Relaxed crystal structures

LiLaSiS4 (Ama2), relaxed in r2SCAN:
{"group": "Ama2", "cell": {"a": 9.967, "b": 9.826, "c": 6.3}, "sites": [["La", "4a", 0, 0, 0], ["Li", "4b", 0.25, 0.3304, 0.0674], ["Si", "4b", 0.25, 0.2203, 0.5133], ["S", "8c", 0.0783, 0.2273, 0.3141], ["S", "4b", 0.25, 0.403, 0.6984], ["S", "4b", 0.25, 0.0602, 0.7373]]}

LaCuSiS4 (Ama2), relaxed in r2SCAN:
{"group": "Ama2", "cell": {"a": 10.014, "b": 10.036, "c": 5.987}, "sites": [["La", "4a", 0, 0, 0], ["Cu", "4b", 0.25, 0.3617, 0.0928], ["Si", "4b", 0.25, 0.2282, 0.511], ["S", "8c", 0.0827, 0.2386, 0.293], ["S", "4b", 0.25, 0.4022, 0.7199], ["S", "4b", 0.25, 0.0694, 0.7441]]}

LiLaSiS4 (I-4), relaxed in r2SCAN:
{"group": "I-4", "cell": {"a": 6.477, "c": 7.328}, "sites": [["La", "2a", 0, 0, 0], ["Si", "2b", 0, 0, 0.5], ["Li", "2c", 0, 0.5, 0.25], ["S", "8g", 0.1889, 0.1896, 0.3325]]}

LiLaSi2S6 (P1), relaxed in r2SCAN:
{"group": "P1", "cell": {"a": 5.84, "b": 6.95, "c": 6.041, "alpha": 109.33, "beta": 99.77, "gamma": 88.85}, "sites": [["La", "1a", 0, 0, 0], ["Si", "1a", 0.9283, 0.6237, 0.3588], ["Si", "1a", 0.4392, 0.9368, 0.4992], ["Li", "1a", 0.5578, 0.5072, 0.7362], ["S", "1a", 0.7547, 0.386, 0.0753], ["S", "1a", 0.2453, 0.6781, 0.2327], ["S", "1a", 0.7914, 0.9294, 0.4154], ["S", "1a", 0.3112, 0.202, 0.4516], ["S", "1a", 0.9602, 0.5796, 0.6832], ["S", "1a", 0.4718, 0.9102, 0.8389]]}

LiLaSi2S6 (C2), relaxed in r2SCAN:
{"group": "C2", "cell": {"a": 12.463, "b": 4.7, "c": 8.374, "beta": 107.56}, "sites": [["La", "2a", 0, 0.12, 0], ["Li", "2b", 0, 0.8662, 0.5], ["Si", "4c", 0.1898, 0.4631, 0.3387], ["S", "4c", 0.2287, 0.25, 0.1481], ["S", "4c", 0.525, 1.1382, 0.2434], ["S", "4c", 0.1643, 0.2207, 0.5474]]}

LaSiPS2 (Cc), relaxed in r2SCAN:
{"group": "Cc", "cell": {"a": 5.846, "b": 14.1, "c": 5.938, "beta": 98.03}, "sites": [["La", "4a", 0.458, 0.1191, 0.924], ["Si", "4a", -0.0005, 0.0701, 0.4013], ["P", "4a", 0.9149, 0.0719, 0.7553], ["S", "4a", 0.8448, 0.1955, 0.2412], ["S", "4a", 0.3672, 0.0876, 0.4119]]}

LaCuSiS4 (I-4), relaxed in r2SCAN:
{"group": "I-4", "cell": {"a": 6.335, "c": 7.547}, "sites": [["La", "2a", 0, 0, 0], ["Si", "2b", 0, 0, 0.5], ["Cu", "2c", 0, 0.5, 0.25], ["S", "8g", 0.1861, 0.1992, 0.3365]]}
